Relaxed structures: In0.125Al0.5625Ga0.3125As/In0.5625Al0.4375As0.8125P0.1875 on InP(001)

Each layer is strained to the substrate's lattice, and an alloy is one quasirandom cell.

Bulk In0.125Al0.5625Ga0.3125As, strained in its (001) plane (9 Al, 16 As, 5 Ga and 2 In atoms), relaxed in r2SCAN+rVV10:
32
Lattice="8.3226 0 0 0 8.3226 0 0 0 11.0797" pbc="T T T"
Al 0.013 4.18 0.669
Al 4.149 4.179 0.671
In 0.018 8.307 0.667
Al 4.147 8.304 0.67
As 6.243 4.259 1.996
As 2.082 4.161 2.078
As 6.148 8.228 2.074
As 2.179 0.001 2.158
Al 2.096 2.092 3.487
In 6.226 2.098 3.486
Al 2.097 6.23 3.481
Ga 6.225 6.229 3.487
As 0.001 6.244 4.845
As 0.093 2.079 4.918
As 4.159 6.228 4.874
As 4.064 2.087 4.95
Ga 0.016 4.174 6.248
Al 4.148 4.17 6.253
Ga 0.015 8.31 6.259
Ga 4.146 8.307 6.265
As 6.243 0 7.623
As 2.095 4.173 7.62
As 6.232 4.164 7.589
As 2.079 8.313 7.655
Al 2.094 2.1 8.985
Ga 6.229 2.099 8.975
Al 2.093 6.225 8.98
Al 6.227 6.225 8.977
As -0.001 2.177 10.31
As 0.008 6.144 10.277
As 4.162 2.082 10.39
As 4.148 6.241 10.359

A superlattice of the two layers (23 Al, 43 As, 6 Ga, 19 In and 5 P atoms), relaxed in r2SCAN:
96
Lattice="8.3226 0 0 0 8.3226 0 0 0 34.1018" pbc="T T T"
In 0.019 0.003 0.693
Al 4.16 0.041 0.718
Al 4.174 4.116 0.71
Al 0 4.158 0.729
As 2.092 4.135 2.096
As 6.243 4.251 2.052
As 6.157 8.234 2.114
As 2.181 0.023 2.181
Al 2.097 2.094 3.524
In 6.233 2.094 3.532
Al 2.106 6.227 3.476
Ga 6.222 6.231 3.514
As 0.011 6.242 4.846
As 0.099 2.079 4.949
As 4.153 6.228 4.889
As 4.065 2.087 4.979
Ga 0.021 4.18 6.257
Al 4.149 4.173 6.268
Ga 0.02 8.304 6.262
Ga 4.145 8.304 6.275
As 2.093 4.175 7.625
As 6.238 4.166 7.592
As 6.247 8.319 7.619
As 2.078 8.312 7.654
Al 2.091 2.097 8.973
Ga 6.235 2.095 8.967
Al 2.09 6.23 8.969
Al 6.233 6.228 8.968
As 0.004 2.167 10.304
As 0.011 6.157 10.267
As 4.149 6.242 10.326
As 4.16 2.082 10.364
Al 0.021 4.184 11.714
Al 4.141 4.184 11.705
Al 4.144 8.301 11.705
In 0.025 8.306 11.758
As 6.237 4.261 13.004
As 2.085 4.172 13.119
As 6.123 8.226 13.124
As 2.211 8.316 13.222
Al 2.12 2.103 14.515
In 6.197 2.117 14.502
Al 2.111 6.223 14.549
Ga 6.201 6.209 14.507
As 8.296 6.268 15.829
As 0.092 2.06 15.864
As 4.178 6.145 15.945
As 4.061 2.183 16.001
Al 4.159 4.168 17.411
In 8.316 4.162 17.378
In 8.268 0.01 17.463
In 4.196 8.32 17.451
As 6.143 4.06 18.849
As 2.171 4.184 18.822
P 6.225 0.106 19.002
As 2.077 8.314 18.963
Al 6.182 2.089 20.344
In 6.224 6.234 20.337
In 2.132 2.132 20.436
In 2.092 6.201 20.454
P 4.3 2.174 21.815
As 8.185 2.181 21.787
As 8.285 6.15 21.938
As 4.196 6.155 21.965
In 8.242 0.047 23.333
In 4.242 0.083 23.3
Al 4.219 4.077 23.257
Al 8.271 4.118 23.289
As 2.089 4.032 24.565
As 6.237 4.148 24.702
As 2.097 0.104 24.77
P 6.223 0.005 24.889
Al 2.095 2.121 26.116
Al 6.232 2.075 26.082
In 2.103 6.18 26.121
Al 6.225 6.243 26.085
As 8.308 2.089 27.391
As 4.181 2.179 27.456
As 8.199 6.246 27.522
As 4.293 6.153 27.586
In 4.233 0.05 29.006
In 8.233 0.062 29.039
Al 4.215 4.121 28.955
In 8.256 4.115 29.022
As 2.203 4.128 30.333
As 2.084 0.025 30.472
As 6.098 4.026 30.516
P 6.217 0.131 30.615
In 2.131 6.193 31.905
In 6.191 6.252 31.928
In 2.165 2.122 32.008
Al 6.154 2.064 32.013
As 8.225 2.197 33.362
As 0.015 6.123 33.396
P 4.265 2.074 33.508
As 4.144 6.245 33.547
